Relaxed point defects in Ba7Sr5Mo4N16 (P21)

Each is one defect in a periodic cell, named by the atoms that it adds and removes. Nearby atoms may have rearranged, and its site needn't be the most stable one. Unless it was free, the lattice is the bulk crystal's, which may come from another functional.

Tc in place of one Mo atom (Ba14Mo7N32Sr10Tc, charge +1), loosely relaxed in r2SCAN:
64
Lattice="10.0159 0 0.0034 0 10.6126 0 -0.0253 0 12.0148" pbc="T T T"
N 1.785 1.227 0.177
N 6.778 9.886 0.227
N 9.341 2.952 0.381
N 4.313 8.117 0.439
Sr 7.184 1.578 1.245
Sr 2.156 9.521 1.244
Mo 0.474 1.85 1.353
Ba 0.591 5.315 1.364
Ba 5.622 5.76 1.382
Mo 5.493 9.206 1.403
Sr 8.699 8.559 1.627
Ba 3.789 2.577 1.787
N 9.523 0.423 2.083
N 4.471 10.531 2.22
N 1.248 2.885 2.7
N 6.356 8.145 2.668
N 6.283 2.84 3.337
N 1.175 8.21 3.288
N 4.468 5.269 3.829
N 9.48 5.853 3.839
Ba 3.752 7.894 4.203
Ba 8.777 3.189 4.276
Ba 0.555 0.046 4.564
Ba 5.585 0.47 4.624
Mo 5.465 3.909 4.623
Tc 0.416 7.189 4.568
Sr 2.173 4.183 4.735
Sr 7.158 6.886 4.732
N 9.316 8.237 5.549
N 4.295 2.841 5.61
N 1.687 6.542 5.68
N 6.77 4.584 5.787
N 3.235 9.872 6.212
N 8.285 1.18 6.255
N 0.708 2.959 6.431
N 5.698 8.13 6.393
Sr 2.831 1.576 7.288
Sr 7.814 9.494 7.273
Mo 9.582 1.862 7.431
Ba 4.455 5.74 7.417
Mo 4.524 9.197 7.385
Ba 9.424 5.297 7.483
Ba 6.249 2.564 7.803
Ba 1.215 8.518 7.754
N 0.565 0.501 8.197
N 5.528 10.543 8.191
N 8.794 2.92 8.745
N 3.705 8.11 8.657
N 8.748 8.184 9.312
N 3.636 2.849 9.351
N 5.492 5.253 9.844
N 0.471 5.727 9.958
Ba 6.208 7.905 10.241
Sr 1.262 3.226 10.348
Ba 9.436 0.04 10.614
Ba 4.352 0.458 10.619
Mo 4.476 3.902 10.631
Mo 9.514 7.157 10.669
Sr 7.819 4.203 10.77
Sr 2.806 6.876 10.764
N 5.653 2.808 11.59
N 0.65 8.255 11.647
N 3.182 4.57 11.809
N 8.203 6.54 11.85

Tc in place of one Mo atom (Ba14Mo7N32Sr10Tc, charge -1, atomic moments summing to 1.3 μB), relaxed in r2SCAN:
64
Lattice="10.0159 0 0.0034 0 10.6126 0 -0.0253 0 12.0148" pbc="T T T"
N 1.823 1.236 0.132
N 6.793 9.884 0.24
N 9.369 2.955 0.34
N 4.323 8.122 0.429
Sr 7.257 1.577 1.241
Tc 0.512 1.846 1.323
Sr 2.139 9.533 1.258
Ba 0.539 5.286 1.388
Ba 5.617 5.748 1.399
Mo 5.502 9.202 1.407
Sr 8.731 8.545 1.644
Ba 3.763 2.565 1.769
N 9.6 0.375 1.982
N 4.481 10.526 2.228
N 1.23 2.859 2.716
N 6.359 8.115 2.653
N 6.271 2.845 3.329
N 1.19 8.256 3.283
N 4.489 5.284 3.845
N 9.445 5.805 3.817
Ba 3.74 7.913 4.229
Ba 8.775 3.2 4.28
Ba 0.472 0.03 4.503
Ba 5.586 0.47 4.623
Mo 5.472 3.917 4.632
Mo 0.419 7.172 4.586
Sr 2.161 4.183 4.72
Sr 7.172 6.885 4.743
N 4.3 2.845 5.62
N 9.284 8.24 5.605
N 1.744 6.502 5.734
N 6.772 4.581 5.803
N 8.227 1.207 6.295
N 3.245 9.883 6.259
N 0.693 2.955 6.42
N 5.701 8.131 6.425
Sr 2.805 1.583 7.267
Sr 7.833 9.501 7.28
Mo 9.56 1.873 7.43
Ba 9.458 5.313 7.438
Ba 4.395 5.749 7.386
Mo 4.531 9.201 7.419
Ba 1.208 8.517 7.732
Ba 6.238 2.578 7.808
N 0.536 0.51 8.197
N 5.529 10.544 8.24
N 8.789 2.946 8.746
N 3.708 8.106 8.687
N 3.623 2.85 9.348
N 8.746 8.211 9.333
N 5.485 5.253 9.83
N 0.489 5.76 9.916
Ba 6.216 7.907 10.256
Sr 1.248 3.243 10.371
Ba 9.435 0.045 10.628
Mo 4.478 3.901 10.627
Ba 4.331 0.47 10.657
Mo 9.522 7.164 10.664
Sr 7.827 4.193 10.782
Sr 2.797 6.88 10.79
N 5.656 2.807 11.593
N 0.655 8.255 11.648
N 3.181 4.576 11.791
N 8.202 6.53 11.829

Tc in place of one Mo atom (Ba14Mo7N32Sr10Tc, charge -3), loosely relaxed in r2SCAN:
64
Lattice="10.0159 0 0.0034 0 10.6126 0 -0.0253 0 12.0148" pbc="T T T"
N 1.853 1.237 0.234
N 9.371 2.947 0.328
N 6.817 9.881 0.291
N 4.344 8.123 0.437
Sr 7.213 1.579 1.198
Sr 2.19 9.52 1.238
Mo 0.496 1.863 1.354
Ba 0.571 5.323 1.381
Ba 5.615 5.744 1.413
Mo 5.518 9.191 1.442
Sr 8.739 8.552 1.659
Ba 3.788 2.584 1.787
N 9.529 0.445 2.077
N 4.487 10.496 2.281
N 1.257 2.91 2.705
N 6.384 8.094 2.674
N 6.295 2.777 3.331
N 1.176 8.283 3.251
N 4.53 5.243 3.832
N 9.421 5.833 3.76
Ba 8.79 3.2 4.234
Ba 3.729 7.877 4.217
Mo 0.407 7.185 4.545
Ba 0.536 0.008 4.582
Mo 5.501 3.871 4.624
Ba 5.6 0.455 4.668
Sr 2.215 4.191 4.77
Sr 7.169 6.859 4.773
N 4.33 2.81 5.645
N 9.281 8.247 5.599
N 1.742 6.51 5.658
N 6.829 4.529 5.753
N 3.168 9.843 6.23
N 8.178 1.204 6.261
N 0.69 2.871 6.346
N 5.677 8.168 6.36
Sr 2.816 1.556 7.302
Sr 7.813 9.492 7.283
Mo 9.551 1.829 7.388
Mo 4.494 9.196 7.384
Ba 9.526 5.255 7.497
Ba 4.557 5.719 7.521
Ba 1.221 8.407 7.741
Ba 6.284 2.602 7.817
N 0.484 0.4 8.073
N 5.455 10.594 8.153
N 3.737 8.083 8.679
N 8.852 2.889 8.763
N 3.633 2.889 9.34
N 8.776 8.263 9.363
N 0.489 5.755 9.95
N 5.348 5.322 9.993
Ba 6.242 7.908 10.271
Sr 1.285 3.273 10.39
Ba 9.555 0.054 10.547
Ba 4.471 0.528 10.612
Tc 4.417 3.899 10.687
Mo 9.523 7.171 10.678
Sr 7.746 4.207 10.763
Sr 2.836 6.849 10.796
N 5.624 2.843 11.659
N 0.668 8.233 11.688
N 3.095 4.532 11.832
N 8.18 6.541 11.821

Tc in place of one Mo atom (Ba14Mo7N32Sr10Tc, charge -2, atomic moments summing to 0.7 μB), relaxed in r2SCAN:
64
Lattice="10.0159 0 0.0034 0 10.6126 0 -0.0253 0 12.0148" pbc="T T T"
N 1.81 1.229 0.161
N 6.855 9.858 0.183
N 9.327 2.917 0.317
N 4.341 8.139 0.378
Sr 7.183 1.553 1.238
Mo 0.474 1.849 1.321
Sr 2.184 9.507 1.269
Ba 0.52 5.346 1.446
Ba 5.611 5.793 1.377
Mo 5.542 9.208 1.352
Sr 8.745 8.547 1.648
Ba 3.758 2.614 1.779
N 9.522 0.413 2.019
N 4.556 10.593 2.099
N 1.212 2.903 2.667
N 6.371 8.163 2.658
N 1.173 8.197 3.224
N 6.257 2.765 3.34
N 4.429 5.216 3.755
N 9.566 5.731 3.906
Ba 3.72 7.874 4.225
Ba 8.753 3.164 4.297
Ba 0.449 10.559 4.531
Ba 5.503 0.418 4.567
Mo 5.448 3.895 4.591
Tc 0.473 7.159 4.609
Sr 2.127 4.213 4.749
Sr 7.252 6.888 4.747
N 4.283 2.846 5.608
N 9.335 8.228 5.632
N 6.761 4.583 5.733
N 1.814 6.533 5.74
N 8.231 1.195 6.347
N 3.197 9.884 6.279
N 0.684 2.949 6.431
N 5.675 8.133 6.378
Sr 2.798 1.582 7.249
Sr 7.82 9.478 7.234
Ba 4.409 5.75 7.374
Mo 4.522 9.2 7.399
Mo 9.566 1.88 7.465
Ba 9.495 5.345 7.467
Ba 1.217 8.51 7.733
Ba 6.247 2.577 7.765
N 5.518 10.544 8.226
N 0.56 0.542 8.269
N 8.776 2.984 8.746
N 3.717 8.096 8.677
N 3.626 2.817 9.346
N 8.751 8.184 9.32
N 5.463 5.245 9.832
N 0.467 5.73 9.962
Ba 6.215 7.895 10.208
Sr 1.244 3.239 10.352
Ba 9.423 -0.001 10.647
Ba 4.336 0.456 10.644
Mo 4.465 3.885 10.618
Mo 9.509 7.152 10.677
Sr 7.806 4.213 10.763
Sr 2.787 6.865 10.776
N 5.656 2.813 11.599
N 0.653 8.242 11.665
N 3.163 4.55 11.776
N 8.177 6.531 11.837

Tc in place of one Mo atom (Ba14Mo7N32Sr10Tc, atomic moments summing to 0.6 μB), loosely relaxed in r2SCAN:
64
Lattice="10.0159 0 0.0034 0 10.6126 0 -0.0253 0 12.0148" pbc="T T T"
N 1.795 1.233 0.157
N 6.782 9.896 0.202
N 9.341 2.951 0.338
N 4.334 8.113 0.429
Sr 7.186 1.595 1.222
Mo 0.477 1.861 1.327
Sr 2.165 9.516 1.258
Ba 0.549 5.332 1.389
Ba 5.676 5.777 1.382
Mo 5.509 9.213 1.389
Sr 8.741 8.559 1.658
Ba 3.79 2.595 1.782
N 9.504 0.444 2.044
N 4.487 10.551 2.186
N 1.246 2.892 2.674
N 6.374 8.164 2.658
N 6.289 2.806 3.334
N 1.19 8.253 3.258
N 4.478 5.245 3.789
N 9.431 5.823 3.791
Ba 3.739 7.879 4.222
Ba 8.783 3.209 4.271
Ba 0.516 0.018 4.548
Ba 5.579 0.439 4.611
Mo 5.472 3.899 4.609
Mo 0.414 7.182 4.569
Sr 2.171 4.197 4.743
Sr 7.17 6.888 4.742
N 4.304 2.827 5.598
N 9.286 8.261 5.585
N 1.735 6.514 5.714
N 6.765 4.575 5.773
N 3.243 9.892 6.237
N 8.259 1.192 6.295
N 0.707 2.937 6.415
N 5.693 8.137 6.417
Sr 2.834 1.588 7.281
Sr 7.823 9.489 7.272
Mo 9.586 1.866 7.44
Ba 4.439 5.728 7.437
Mo 4.525 9.205 7.409
Ba 9.485 5.311 7.465
Ba 1.219 8.512 7.739
Ba 6.267 2.575 7.79
N 0.581 0.519 8.216
N 5.516 10.553 8.234
N 3.709 8.101 8.674
N 8.811 2.932 8.76
N 3.63 2.943 9.318
N 8.766 8.2 9.333
N 5.427 5.268 9.896
N 0.497 5.74 9.955
Ba 6.218 7.924 10.239
Sr 1.241 3.244 10.337
Ba 9.452 0.023 10.621
Ba 4.347 0.523 10.642
Tc 4.448 3.917 10.637
Mo 9.528 7.158 10.672
Sr 7.79 4.217 10.755
Sr 2.827 6.861 10.767
N 5.641 2.866 11.592
N 0.668 8.242 11.655
N 3.179 4.519 11.801
N 8.203 6.534 11.844
